Relaxed surfaces of SbTe5 (P2/m)

Miller indices refer to the conventional cell with roughly a = 5.9 Å, b = 4.5 Å, c = 7.4 Å, beta = 95.6°. A slab's termination, or an adsorbate's site, needn't be the most stable one. Unless it was free, the lattice is the bulk crystal's, which may come from another functional.

A (31-1) slab (8 Sb and 40 Te atoms), relaxed in r2SCAN+rVV10:
48
Lattice="8.3842 0 0 -0.852 12.4944 0 0 0 29.7774" pbc="T T F"
Te 1.869 2.658 7.901
Te 1.217 12.423 8.181
Te 1.956 8.919 8.252
Sb 5.237 9.318 8.942
Te 1.249 6.368 8.995
Te 5.437 6.578 9.029
Te 4.365 3.202 9.905
Te 0.052 3.296 9.914
Te 4.29 0.324 10.271
Sb 8.262 0.049 10.642
Te 3.107 9.69 10.796
Te 7.374 9.642 10.891
Te 6.68 6.469 11.583
Te 2.54 6.426 11.699
Sb 2.139 3.481 12.181
Te 6.22 3.515 12.226
Te 6.162 0.459 12.637
Te 1.864 0.359 12.706
Te 0.604 9.544 13.55
Te 4.846 9.607 13.557
Sb 4.597 6.646 14
Te 0.396 6.672 13.983
Te 0.125 3.66 14.298
Te 4.088 3.639 14.678
Te 0.044 0.317 15.1
Te 4.007 0.295 15.48
Te 2.885 9.778 15.794
Sb 7.068 9.804 15.777
Te 6.819 6.843 16.22
Te 2.676 6.906 16.227
Te 6.354 3.497 17.14
Te 2.268 3.597 17.072
Te 6.297 0.44 17.552
Sb 1.993 0.475 17.597
Te 0.741 10.024 18.079
Te 4.985 9.981 18.195
Te 4.291 6.808 18.886
Te 0.173 6.76 18.981
Sb 4.254 3.907 19.136
Te -0.157 3.631 19.506
Te 4.081 0.66 19.863
Te 8.151 0.754 19.872
Te 6.228 9.872 20.748
Sb 6.427 7.132 20.835
Te 2.032 10.082 20.782
Te 1.325 7.531 21.526
Te 2.064 4.027 21.597
Te 2.264 1.298 21.876

A (31-1) slab (11 Sb and 55 Te atoms), relaxed in r2SCAN+rVV10:
66
Lattice="8.3842 0 0 -0.852 12.4944 0 0 0 35.2213" pbc="T T F"
Te 0.994 2.644 7.412
Te 1.738 0.089 7.912
Te 1.81 9.04 8.31
Sb 5.233 9.513 9.108
Te 0.898 6.485 9.246
Te 5.171 6.727 9.188
Te 3.888 3.386 9.708
Te 8.054 3.409 9.73
Te 3.925 0.639 9.825
Sb 8.02 0.168 10.598
Te 2.895 9.955 10.659
Te 7.165 9.796 11.147
Te 6.486 6.528 11.667
Te 2.323 6.562 11.688
Sb 1.849 3.504 11.945
Te 5.943 3.436 12.204
Te 1.7 0.539 12.461
Te 5.85 0.513 12.469
Te 4.964 9.712 13.724
Te 0.829 9.637 13.912
Te 0.322 6.712 14.024
Te 8.123 3.669 14.124
Sb 4.55 6.734 14.068
Te 3.822 3.684 14.398
Te 3.887 0.379 15.42
Te 8.126 0.354 15.372
Te 3.022 9.893 16.003
Sb 7.138 9.985 16.017
Te 6.697 6.838 16.297
Te 2.698 6.898 16.476
Te 1.969 3.645 16.907
Te 6.13 3.619 16.97
Sb 1.799 0.666 17.611
Te 5.992 0.666 17.611
Te 0.778 10.18 18.314
Te 5.001 10.207 18.251
Te 0.049 6.927 18.745
Te 4.434 6.987 18.924
Sb 3.993 3.841 19.204
Te 8.109 3.933 19.218
Te 3.857 0.977 19.849
Te 8.096 0.952 19.801
Te 7.309 10.142 20.823
Te 3.008 10.157 21.097
Te 2.425 7.114 21.197
Sb 6.581 7.092 21.154
Te 1.917 4.189 21.309
Te 6.167 4.114 21.497
Te 1.898 0.792 22.76
Te 6.133 0.818 22.752
Te 5.188 10.389 23.018
Sb 0.898 10.322 23.276
Te 0.424 7.264 23.534
Te 4.645 7.298 23.555
Te 3.967 4.03 24.074
Sb 3.964 1.163 24.623
Te -0.148 3.871 24.562
Te 8.058 0.693 25.396
Te 3.077 10.417 25.491
Te 7.243 10.44 25.514
Te 5.96 7.099 26.033
Te 1.849 7.341 25.975
Sb 5.898 4.313 26.114
Te 0.937 4.785 26.912
Te 1.861 1.242 27.309
Te 1.753 11.182 27.809
